Relaxed structures from a DFT study of the aqueous cleavage of the Al-O bond of Al(OH)2(H2O)-OAl(OH)2(H2O) (a cluster model of Al2O3) by Cl⁻; 3 further explicit waters

They can include metastable forms and fragments. Learned potentials proposed many of the starting structures.

The reactants' complex (2 Al, 1 Cl, 14 H and 10 O atoms, charge -1, singlet), relaxed in B3LYP-D4 in a continuum of water:
27
pbc="F F F"
O -3.395 -0.027 -0.489
Al -1.844 0.236 0.275
O -1.213 1.876 0.178
O -1.924 -0.285 1.954
O -0.568 -0.738 -0.575
Al 0.992 -1.43 0.003
O 2.097 -1.603 -1.322
O 0.629 -2.869 0.899
O 1.664 -0.161 1.145
Cl 2.272 1.196 -2.963
O 0.312 -0.031 3.349
O 1.447 2.113 -0.045
O -0.534 -0.124 -3.128
H -3.489 0.209 -1.421
H -1.739 2.609 0.522
H -2.356 -1.128 2.147
H -0.573 -0.573 -1.57
H 2.252 -0.802 -1.861
H 1.347 -3.333 1.349
H 1.201 -0.078 2.048
H 1.663 0.774 0.724
H 0.322 0.843 3.77
H -0.58 -0.104 2.896
H 0.45 2.118 -0.015
H 1.682 1.892 -0.977
H 0.352 0.314 -3.18
H -0.466 -0.894 -3.714

The products' complex (2 Al, 1 Cl, 14 H and 10 O atoms, charge -1, singlet), relaxed in B3LYP-D4 in a continuum of water:
27
pbc="F F F"
O -0.864 -3.341 -0.898
Al -0.821 -1.597 -0.904
O -1.587 -0.814 0.479
O 0.934 -1.082 -0.779
O -1.463 -0.95 -2.399
Al 0.472 2.337 0.339
O 1.105 1.94 1.932
O 1.418 1.424 -0.859
O -1.236 1.962 0.296
Cl 0.667 4.478 -0.1
O 2.04 -1.989 1.412
O -1.955 1.771 -2.393
O 0.133 -0.528 2.622
H -0.551 -3.803 -0.109
H -2.492 -1.069 0.707
H 1.445 -1.448 0.012
H 1.147 -0.074 -0.836
H 2.061 1.998 2.066
H 1.364 1.712 -1.781
H -1.135 -1.311 -3.234
H -1.436 1.006 0.411
H 1.397 -1.477 1.98
H 2.914 -1.62 1.613
H -1.723 1.952 -1.452
H -1.789 0.802 -2.473
H -0.537 -0.659 1.907
H 0.492 0.378 2.441

An intermediate (2 Al, 1 Cl, 14 H and 10 O atoms, charge -1, singlet), relaxed in B3LYP-D4 in a continuum of water:
27
pbc="F F F"
O -0.435 -2.795 0.707
Al -1.349 -1.307 0.924
O -2.265 -1.154 -0.575
O -2.285 -1.162 2.395
O -0.165 0.069 1.037
Al -0.483 1.805 0.705
O -2.192 2.116 0.731
O 0.188 2.099 -0.897
O 1.278 -2.248 -1.386
Cl 0.605 2.949 2.215
O 2.324 -0.573 0.548
O -0.39 -0.216 -2.379
O 2.88 1.713 -0.893
H 0.097 -3.107 1.451
H -2.988 -0.512 -0.576
H 0.761 -1.531 -1.824
H -3.024 -1.772 2.518
H -2.672 1.998 1.562
H -0.043 2.926 -1.344
H 0.667 -2.561 -0.673
H 2.115 -1.209 -0.18
H 2.639 0.238 0.08
H 0.806 -0.198 0.906
H -1.123 -0.556 -1.808
H -0.137 0.627 -1.938
H 1.912 1.931 -0.927
H 3.281 2.431 -0.38
